Relaxed surfaces of ZrS2 (P-3m1)

Miller indices refer to the conventional cell with roughly a = 3.7 Å, c = 6.0 Å. A slab's termination, or an adsorbate's site, needn't be the most stable one. Unless it was free, the lattice is the bulk crystal's, which may come from another functional.

A (0001) slab (4 S and 2 Zr atoms), relaxed in r2SCAN:
6
Lattice="3.6226 0 0 -1.8113 3.1373 0 0 0 23.5475" pbc="T T F"
S 1.811 1.046 7.235
Zr 0 0 8.702
S 0 2.092 10.169
S 1.811 1.046 13.378
Zr 0 0 14.846
S 0 2.092 16.313

A (0001) slab with H added as an adsorbate (1 H, 12 S and 6 Zr atoms, net moment 0.6 μB), relaxed in r2SCAN with the first 9 atoms held:
19
Lattice="0 6.2746 0 -5.434 3.1373 0 0 0 23.5475" pbc="T T F"
S -1.811 1.046 5.985
S -3.623 4.183 5.985
S 0 4.183 5.985
Zr 0 0 7.452
Zr -1.811 3.137 7.452
Zr -3.623 6.275 7.452
S -3.623 2.092 8.919
S 0 2.092 8.919
S -1.811 5.229 8.919
S -3.553 4.131 12.11
S -0.006 4.131 12.11
S -1.78 7.198 12.11
Zr -1.779 2.955 13.55
Zr -5.31 3.112 13.555
Zr -3.682 6.25 13.556
S -5.404 5.151 15.086
S -1.779 5.151 15.05
S -3.588 8.289 15.086
H -1.777 5.136 16.395

A (0001) slab with H added as an adsorbate (1 H, 12 S and 6 Zr atoms, net moment 0.6 μB), relaxed in r2SCAN with the first 9 atoms held:
19
Lattice="0 6.2746 0 -5.434 3.1373 0 0 0 23.5475" pbc="T T F"
S -1.811 1.046 5.985
S -3.623 4.183 5.985
S 0 4.183 5.985
Zr 0 0 7.452
Zr -1.811 3.137 7.452
Zr -3.623 6.275 7.452
S -3.623 2.092 8.919
S 0 2.092 8.919
S -1.811 5.229 8.919
S -1.809 1.047 11.969
S -3.622 4.184 12.138
S -5.432 7.319 12.138
Zr -0.046 0.026 13.582
Zr -1.811 3.083 13.582
Zr -3.574 6.302 13.584
H -1.8 1.052 14.317
S -3.692 2.132 15.089
S -1.81 5.147 15.089
S -5.362 5.269 15.088

A (0001) slab with H added as an adsorbate (1 H, 12 S and 6 Zr atoms, net moment 1 μB), relaxed in HSE06+D4 with the first 9 atoms held:
19
Lattice="0 6.2746 0 -5.434 3.1373 0 0 0 23.5475" pbc="T T F"
S -1.811 1.046 5.985
S -3.623 4.183 5.985
S 0 4.183 5.985
Zr 0 0 7.452
Zr -1.811 3.137 7.452
Zr -3.623 6.275 7.452
S -3.623 2.092 8.919
S 0 2.092 8.919
S -1.811 5.229 8.919
S -3.556 4.193 11.869
S -0.039 4.178 11.877
S -1.809 7.223 11.869
Zr -1.785 2.973 13.285
Zr -5.304 3.156 13.278
Zr -3.715 6.302 13.318
S -5.413 5.173 14.822
S -1.79 5.19 14.768
S -3.592 8.338 14.823
H -1.728 5.169 16.109

A (0001) slab (12 S and 6 Zr atoms), relaxed in HSE06+D4 with the first 9 atoms held:
18
Lattice="0 6.2746 0 -5.434 3.1373 0 0 0 23.5475" pbc="T T F"
S -1.811 1.046 5.985
S -3.623 4.183 5.985
S 0 4.183 5.985
Zr 0 0 7.452
Zr -1.811 3.137 7.452
Zr -3.623 6.275 7.452
S -3.623 2.092 8.919
S 0 2.092 8.919
S -1.811 5.229 8.919
S -1.811 1.046 11.859
S -3.623 4.183 11.859
S 0 4.183 11.859
Zr 0 0 13.31
Zr -1.811 3.137 13.31
Zr -3.623 6.275 13.31
S -3.623 2.092 14.761
S 0 2.092 14.761
S -1.811 5.229 14.761

A (0001) slab with H added as an adsorbate (1 H, 12 S and 6 Zr atoms), relaxed in HSE06+D4 with the first 9 atoms held:
19
Lattice="0 6.2746 0 -5.434 3.1373 0 0 0 23.5475" pbc="T T F"
S -1.811 1.046 5.985
S -3.623 4.183 5.985
S 0 4.183 5.985
Zr 0 0 7.452
Zr -1.811 3.137 7.452
Zr -3.623 6.275 7.452
S -3.623 2.092 8.919
S 0 2.092 8.919
S -1.811 5.229 8.919
S -1.801 7.232 11.848
S -3.584 4.184 11.874
S -0.017 4.184 11.874
Zr -1.8 2.967 13.262
Zr -5.328 3.124 13.309
Zr -3.706 6.261 13.309
S -0.013 2.016 14.809
S -1.8 5.164 14.772
S -3.587 8.291 14.809
H -1.799 5.05 16.11

A (0001) slab with CO added as an adsorbate (1 C, 1 O, 12 S and 6 Zr atoms), relaxed in r2SCAN with the first 9 atoms held:
20
Lattice="0 6.2746 0 -5.434 3.1373 0 0 0 23.5475" pbc="T T F"
S -1.811 1.046 5.985
S -3.623 4.183 5.985
S 0 4.183 5.985
Zr 0 0 7.452
Zr -1.811 3.137 7.452
Zr -3.623 6.275 7.452
S -3.623 2.092 8.919
S 0 2.092 8.919
S -1.811 5.229 8.919
S -1.803 1.054 12.132
S -3.615 4.193 12.132
S -5.427 7.329 12.133
Zr -5.425 3.146 13.601
Zr -1.804 3.146 13.601
Zr -3.615 6.285 13.601
S -3.614 2.101 15.068
S -5.426 5.237 15.068
S -1.804 5.238 15.068
C -0.701 3.764 18.334
O -5.19 7.513 18.385

A (0001) slab (4 S and 2 Zr atoms), relaxed in RPBE:
6
Lattice="3.6226 0 0 -1.8113 3.1373 0 0 0 23.5712" pbc="T T F"
S 1.811 1.046 6.376
Zr 0 0 7.869
S 0 2.092 9.362
S 1.811 1.046 14.209
Zr 0 0 15.702
S 0 2.092 17.195

A (0001) slab with H added as an adsorbate (1 H, 12 S and 6 Zr atoms, net moment 0.5 μB), relaxed in RPBE with the first 9 atoms held:
19
Lattice="0 6.2746 0 -5.434 3.1373 0 0 0 23.5712" pbc="T T F"
S -1.811 1.046 5.126
S -3.623 4.183 5.126
S 0 4.183 5.126
Zr 0 0 6.619
Zr -1.811 3.137 6.619
Zr -3.623 6.275 6.619
S -3.623 2.092 8.112
S 0 2.092 8.112
S -1.811 5.229 8.112
S -1.887 1.121 12.964
S -0.115 4.19 12.964
S -3.777 4.258 12.964
Zr -2.018 3.243 14.434
Zr -0.115 6.221 14.433
Zr -3.646 6.38 14.434
S -0.115 2.144 15.954
S -1.926 5.281 15.991
S -3.738 8.418 15.991
H -0.115 2.144 17.308

A (0001) slab with H added as an adsorbate (1 H, 12 S and 6 Zr atoms, net moment 0.4 μB), relaxed in RPBE with the first 9 atoms held:
19
Lattice="0 6.2746 0 -5.434 3.1373 0 0 0 23.5712" pbc="T T F"
S -1.811 1.046 5.126
S -3.623 4.183 5.126
S 0 4.183 5.126
Zr 0 0 6.619
Zr -1.811 3.137 6.619
Zr -3.623 6.275 6.619
S -3.623 2.092 8.112
S 0 2.092 8.112
S -1.811 5.229 8.112
S -3.661 4.212 12.809
S -1.805 7.272 12.809
S -5.394 7.343 12.861
Zr -1.865 3.106 14.18
Zr -5.42 3.144 14.358
Zr -3.61 6.283 14.358
S -3.589 2.11 15.832
S -0.028 2.197 15.935
S -1.734 5.153 15.938
H -0.954 3.637 16.082

A (0001) slab with H added as an adsorbate (1 H, 12 S and 6 Zr atoms, net moment 0.6 μB), relaxed in RPBE with the first 9 atoms held:
19
Lattice="0 6.2746 0 -5.434 3.1373 0 0 0 23.5712" pbc="T T F"
S -1.811 1.046 5.126
S -3.623 4.183 5.126
S 0 4.183 5.126
Zr 0 0 6.619
Zr -1.811 3.137 6.619
Zr -3.623 6.275 6.619
S -3.623 2.092 8.112
S 0 2.092 8.112
S -1.811 5.229 8.112
S -3.635 4.1 12.911
S -5.426 7.176 12.905
S -1.781 7.238 12.911
Zr -5.426 9.208 14.329
Zr -1.882 3.051 14.405
Zr -3.535 6.189 14.406
S -1.778 5.143 15.932
S -3.639 8.281 15.932
S -5.426 5.295 16.11
H -5.423 3.986 16.537

A (0001) slab with H added as an adsorbate (1 H, 12 S and 6 Zr atoms, net moment 0.6 μB), relaxed in RPBE with the first 9 atoms held:
19
Lattice="0 6.2746 0 -5.434 3.1373 0 0 0 23.5712" pbc="T T F"
S -1.811 1.046 5.126
S -3.623 4.183 5.126
S 0 4.183 5.126
Zr 0 0 6.619
Zr -1.811 3.137 6.619
Zr -3.623 6.275 6.619
S -3.623 2.092 8.112
S 0 2.092 8.112
S -1.811 5.229 8.112
S -1.804 1.05 12.785
S -3.615 4.188 12.954
S -5.426 7.325 12.954
Zr -0.041 0.033 14.417
Zr -1.804 3.086 14.417
Zr -3.566 6.307 14.419
H -1.8 1.053 15.203
S -3.687 2.138 15.957
S -1.804 5.151 15.957
S -5.355 5.275 15.958

A (0001) slab (12 S and 6 Zr atoms), relaxed in RPBE with the first 9 atoms held:
18
Lattice="0 6.2746 0 -5.434 3.1373 0 0 0 23.5712" pbc="T T F"
S -1.811 1.046 5.126
S -3.623 4.183 5.126
S 0 4.183 5.126
Zr 0 0 6.619
Zr -1.811 3.137 6.619
Zr -3.623 6.275 6.619
S -3.623 2.092 8.112
S 0 2.092 8.112
S -1.811 5.229 8.112
S -3.714 4.221 12.926
S -0.094 4.224 12.926
S -1.907 7.358 12.926
Zr -1.904 3.176 14.419
Zr -3.717 6.313 14.418
Zr -0.094 6.314 14.418
S -0.094 2.13 15.912
S -1.905 5.268 15.911
S -3.716 8.405 15.911

A (0001) slab (4 S and 2 Zr atoms), relaxed in r2SCAN+D4:
6
Lattice="3.6803 0 0 -1.8401 3.1872 0 0 0 23.8125" pbc="T T F"
S 1.84 1.062 7.499
Zr 0 0 8.935
S 0 2.125 10.373
S 1.84 1.062 13.439
Zr 0 0 14.877
S 0 2.125 16.314

A (0001) slab with H added as an adsorbate (1 H, 12 S and 6 Zr atoms, net moment 1 μB), relaxed in r2SCAN+D4 with the first 9 atoms held:
19
Lattice="0 6.3744 0 -5.5204 3.1872 0 0 0 23.8125" pbc="T T F"
S -1.84 1.062 6.249
S -3.68 4.25 6.249
S 0 4.25 6.249
Zr 0 0 7.685
Zr -1.84 3.187 7.685
Zr -3.68 6.374 7.685
S -3.68 2.125 9.123
S 0 2.125 9.123
S -1.84 5.312 9.123
S -3.686 4.157 12.189
S -5.472 7.45 12.188
S -1.904 7.452 12.187
Zr -1.725 3.23 13.6
Zr -3.688 6.213 13.593
Zr -0.131 6.417 13.597
S -0.004 2.094 15.114
S -1.85 5.284 15.114
S -3.688 8.471 15.057
H -3.691 8.455 16.4

A (0001) slab with H added as an adsorbate (1 H, 12 S and 6 Zr atoms, net moment 1 μB), relaxed in HSE06+D4 with the first 9 atoms held:
19
Lattice="0 6.3744 0 -5.5204 3.1872 0 0 0 23.8125" pbc="T T F"
S -1.84 1.062 6.249
S -3.68 4.25 6.249
S 0 4.25 6.249
Zr 0 0 7.685
Zr -1.84 3.187 7.685
Zr -3.68 6.374 7.685
S -3.68 2.125 9.123
S 0 2.125 9.123
S -1.84 5.312 9.123
S -3.669 4.158 12.091
S -5.455 7.456 12.1
S -1.901 7.466 12.092
Zr -1.716 3.24 13.507
Zr -3.694 6.205 13.481
Zr -0.137 6.419 13.478
S -3.689 8.478 14.926
S -0.009 2.088 14.995
S -1.858 5.294 14.995
H -3.73 8.471 16.267

A (0001) slab with CO added as an adsorbate (1 C, 1 O, 12 S and 6 Zr atoms), relaxed in r2SCAN+D4 with the first 9 atoms held:
20
Lattice="0 6.3744 0 -5.5204 3.1872 0 0 0 23.8125" pbc="T T F"
S -1.84 1.062 6.249
S -3.68 4.25 6.249
S 0 4.25 6.249
Zr 0 0 7.685
Zr -1.84 3.187 7.685
Zr -3.68 6.374 7.685
S -3.68 2.125 9.123
S 0 2.125 9.123
S -1.84 5.312 9.123
S -1.809 1.14 12.189
S -3.653 4.335 12.189
S -5.487 7.519 12.19
Zr -5.488 3.268 13.629
Zr -1.812 3.268 13.616
Zr -3.65 6.459 13.632
S -3.646 2.21 15.064
S -5.494 5.397 15.062
S -1.809 5.389 15.061
O -5.459 7.731 18.082
C -0.736 3.752 18.166

A (0001) slab (4 S and 2 Zr atoms), relaxed in RPBE:
6
Lattice="3.6803 0 0 -1.8401 3.1872 0 0 0 23.8371" pbc="T T F"
S 1.84 1.062 6.603
Zr 0 0 8.069
S 0 2.125 9.535
S 1.84 1.062 14.302
Zr 0 0 15.768
S 0 2.125 17.234

A (0001) slab with H added as an adsorbate (1 H, 12 S and 6 Zr atoms, net moment 1 μB), relaxed in RPBE with the first 9 atoms held:
19
Lattice="0 6.3744 0 -5.5204 3.1872 0 0 0 23.8371" pbc="T T F"
S -1.84 1.062 5.353
S -3.68 4.25 5.353
S 0 4.25 5.353
Zr 0 0 6.819
Zr -1.84 3.187 6.819
Zr -3.68 6.374 6.819
S -3.68 2.125 8.285
S 0 2.125 8.285
S -1.84 5.312 8.285
S -0.217 4.132 13.017
S -3.955 4.233 13.017
S -1.999 7.42 13.017
Zr -2.178 3.207 14.455
Zr -0.217 6.184 14.455
Zr -3.776 6.394 14.455
S -0.217 2.074 15.942
S -2.057 5.261 15.999
S -3.897 8.449 15.999
H -0.216 2.074 17.295

A (0001) slab with H added as an adsorbate (1 H, 12 S and 6 Zr atoms, net moment 0.6 μB), relaxed in RPBE with the first 9 atoms held:
19
Lattice="0 6.3744 0 -5.5204 3.1872 0 0 0 23.8371" pbc="T T F"
S -1.84 1.062 5.353
S -3.68 4.25 5.353
S 0 4.25 5.353
Zr 0 0 6.819
Zr -1.84 3.187 6.819
Zr -3.68 6.374 6.819
S -3.68 2.125 8.285
S 0 2.125 8.285
S -1.84 5.312 8.285
S -3.555 4.215 12.923
S -1.746 7.323 12.917
S -5.456 7.402 12.923
Zr -1.746 3.002 14.305
Zr -5.327 3.148 14.39
Zr -3.686 6.335 14.39
S -3.56 2.082 15.896
S -5.452 5.27 15.896
S -1.745 5.431 16.059
H -1.743 4.158 16.57

A (0001) slab (12 S and 6 Zr atoms), relaxed in RPBE with the first 9 atoms held:
18
Lattice="0 6.3744 0 -5.5204 3.1872 0 0 0 23.8371" pbc="T T F"
S -1.84 1.062 5.353
S -3.68 4.25 5.353
S 0 4.25 5.353
Zr 0 0 6.819
Zr -1.84 3.187 6.819
Zr -3.68 6.374 6.819
S -3.68 2.125 8.285
S 0 2.125 8.285
S -1.84 5.312 8.285
S -3.882 4.215 13.033
S -0.204 4.219 13.033
S -2.046 7.402 13.033
Zr -2.043 3.154 14.499
Zr -3.884 6.341 14.499
Zr -0.204 6.341 14.499
S -0.204 2.091 15.965
S -2.044 5.279 15.966
S -3.884 8.466 15.966

A (0001) slab (12 S and 6 Zr atoms), relaxed in HSE06+D4 with the first 9 atoms held:
18
Lattice="0 6.3644 0 -5.5117 3.1822 0 0 0 23.747" pbc="T T F"
S -1.837 1.061 6.248
S -3.674 4.243 6.248
S 0 4.243 6.248
Zr 0 0 7.687
Zr -1.837 3.182 7.687
Zr -3.674 6.364 7.687
S -3.674 2.121 9.129
S 0 2.121 9.129
S -1.837 5.304 9.129
S -1.837 1.061 12.122
S -3.674 4.243 12.122
S 0 4.243 12.122
Zr 0 0 13.55
Zr -1.837 3.182 13.55
Zr -3.674 6.364 13.55
S -3.674 2.121 14.978
S 0 2.121 14.978
S -1.837 5.304 14.978

A (0001) slab with H added as an adsorbate (1 H, 12 S and 6 Zr atoms), relaxed in HSE06+D4 with the first 9 atoms held:
19
Lattice="0 6.3644 0 -5.5117 3.1822 0 0 0 23.747" pbc="T T F"
S -1.837 1.061 6.248
S -3.674 4.243 6.248
S 0 4.243 6.248
Zr 0 0 7.687
Zr -1.837 3.182 7.687
Zr -3.674 6.364 7.687
S -3.674 2.121 9.129
S 0 2.121 9.129
S -1.837 5.304 9.129
S -1.875 1.12 12.121
S -3.675 4.199 12.096
S -5.475 7.484 12.122
Zr -1.723 3.227 13.532
Zr -3.675 6.228 13.484
Zr -0.115 6.409 13.531
S -5.488 5.277 15.013
S -1.862 5.278 15.013
S -3.675 8.476 14.966
H -3.676 8.387 16.306
